Relaxed structures: La(001) on YF3(010) (β-YF3 structure)

The metal film is strained to fit the substrate, and the learned potential PET-MAD placed it. DFT then relaxed the substrate's upper half and the film's two nearest planes, with the rest of the film rigid.

The strained film alone (24 La atoms), relaxed in r2SCAN+rVV10:
24
Lattice="4.3468 6.3644 0 -8.6937 6.3644 0 0 0 33.8354" pbc="T T F"
La -0.449 3.372 20.484
La -2.803 5.901 20.459
La 1.727 6.526 20.491
La -6.005 7.554 20.478
La -0.625 9.047 20.463
La -3.814 10.72 20.485
La 2.244 3.826 22.846
La 0.078 0.643 22.86
La -2.631 3.057 23.042
La -5.537 5.209 23.001
La -0.458 6.255 23.034
La -3.348 8.416 22.984
La -0.158 3.513 25.488
La -3.056 5.635 25.488
La 2.015 6.695 25.488
La -5.954 7.756 25.488
La -0.883 8.817 25.488
La -3.781 10.938 25.488
La 0.204 0.861 28.103
La -2.694 2.983 28.103
La 2.377 4.044 28.103
La -5.592 5.104 28.103
La -0.52 6.165 28.103
La -3.418 8.287 28.103

The substrate's slab alone (72 F and 24 Y atoms), relaxed in r2SCAN+rVV10:
96
Lattice="4.3468 6.3644 0 -8.6937 6.3644 0 0 0 33.8354" pbc="T T F"
F -0.607 1.011 5.5
F -1.57 4.194 5.5
F 2.777 4.194 5.5
F -4.954 7.376 5.5
F -0.607 7.376 5.5
F -1.57 10.558 5.5
F -3.895 3.318 6.714
F 0.452 3.318 6.714
F -6.976 6.5 6.714
F -2.629 6.5 6.714
F 1.718 6.5 6.714
F -3.895 9.683 6.714
Y -1.827 2.38 6.757
Y -4.697 5.563 6.757
Y -0.35 5.563 6.757
Y -6.174 8.745 6.757
Y -1.827 8.745 6.757
Y -4.697 11.927 6.757
F -0.559 1.054 8.074
F -1.617 4.236 8.074
F 2.73 4.236 8.074
F -4.906 7.418 8.074
F -0.559 7.418 8.074
F -1.617 10.6 8.074
F -2.703 2.139 8.891
F -3.82 5.321 8.892
F 0.527 5.321 8.892
F -7.05 8.503 8.891
F -2.703 8.503 8.891
F -3.82 11.685 8.892
Y 0.281 0.831 10.19
F -0.378 3.042 10.198
Y -2.457 4.013 10.191
Y 1.89 4.013 10.191
F -6.144 6.225 10.197
F -1.797 6.225 10.197
F 2.55 6.225 10.197
Y -4.066 7.196 10.19
Y 0.281 7.196 10.19
F -4.725 9.407 10.198
F -0.378 9.407 10.198
Y -2.457 10.378 10.191
F -2.687 2.126 11.468
F -3.833 5.308 11.468
F 0.514 5.308 11.468
F -7.034 8.49 11.468
F -2.687 8.49 11.468
F -3.833 11.672 11.468
F -0.514 1.056 12.332
F -1.66 4.239 12.332
F 2.687 4.238 12.332
F -4.861 7.421 12.332
F -0.514 7.421 12.332
F -1.66 10.603 12.332
Y -1.892 2.349 13.607
F -3.97 3.32 13.6
F 0.376 3.32 13.6
Y -4.63 5.531 13.607
Y -0.283 5.531 13.607
F -6.898 6.502 13.6
F -2.551 6.502 13.6
F 1.796 6.502 13.6
Y -6.239 8.713 13.607
Y -1.892 8.713 13.607
F -3.971 9.684 13.6
Y -4.63 11.895 13.607
F -0.529 1.04 14.906
F -1.647 4.222 14.906
F 2.7 4.222 14.906
F -4.876 7.404 14.906
F -0.53 7.404 14.906
F -1.647 10.586 14.906
F -2.733 2.123 15.72
F -3.791 5.306 15.72
F 0.556 5.306 15.72
F -7.08 8.488 15.72
F -2.733 8.488 15.72
F -3.791 11.67 15.72
Y 0.347 0.795 17.037
Y -2.524 3.978 17.036
Y 1.823 3.978 17.036
Y -4 7.16 17.037
Y 0.347 7.16 17.037
Y -2.524 10.342 17.036
F -0.456 3.04 17.08
F -6.068 6.222 17.08
F -1.721 6.222 17.08
F 2.625 6.222 17.08
F -4.803 9.405 17.08
F -0.456 9.405 17.08
F -2.781 2.165 18.293
F -3.743 5.347 18.293
F 0.603 5.347 18.293
F -7.128 8.529 18.293
F -2.781 8.529 18.293
F -3.743 11.711 18.293

The strained film alone (24 La atoms), relaxed in r2SCAN+rVV10:
24
Lattice="4.3468 6.3644 0 -8.6937 6.3644 0 0 0 33.8354" pbc="T T F"
La -0.027 4.205 20.816
La -2.924 6.326 20.816
La 2.147 7.387 20.816
La -5.822 8.447 20.816
La -0.751 9.508 20.816
La -3.649 11.63 20.816
La 0.337 1.553 23.284
La -2.562 3.675 23.284
La 2.51 4.735 23.284
La -5.459 5.796 23.283
La -0.388 6.857 23.284
La -3.286 8.978 23.283
La -0.026 4.205 25.82
La -2.924 6.326 25.82
La 2.147 7.387 25.82
La -5.822 8.448 25.82
La -0.751 9.508 25.82
La -3.649 11.63 25.82
La 0.336 1.553 28.435
La -2.562 3.675 28.435
La 2.509 4.735 28.435
La -5.46 5.796 28.435
La -0.389 6.857 28.435
La -3.286 8.978 28.435
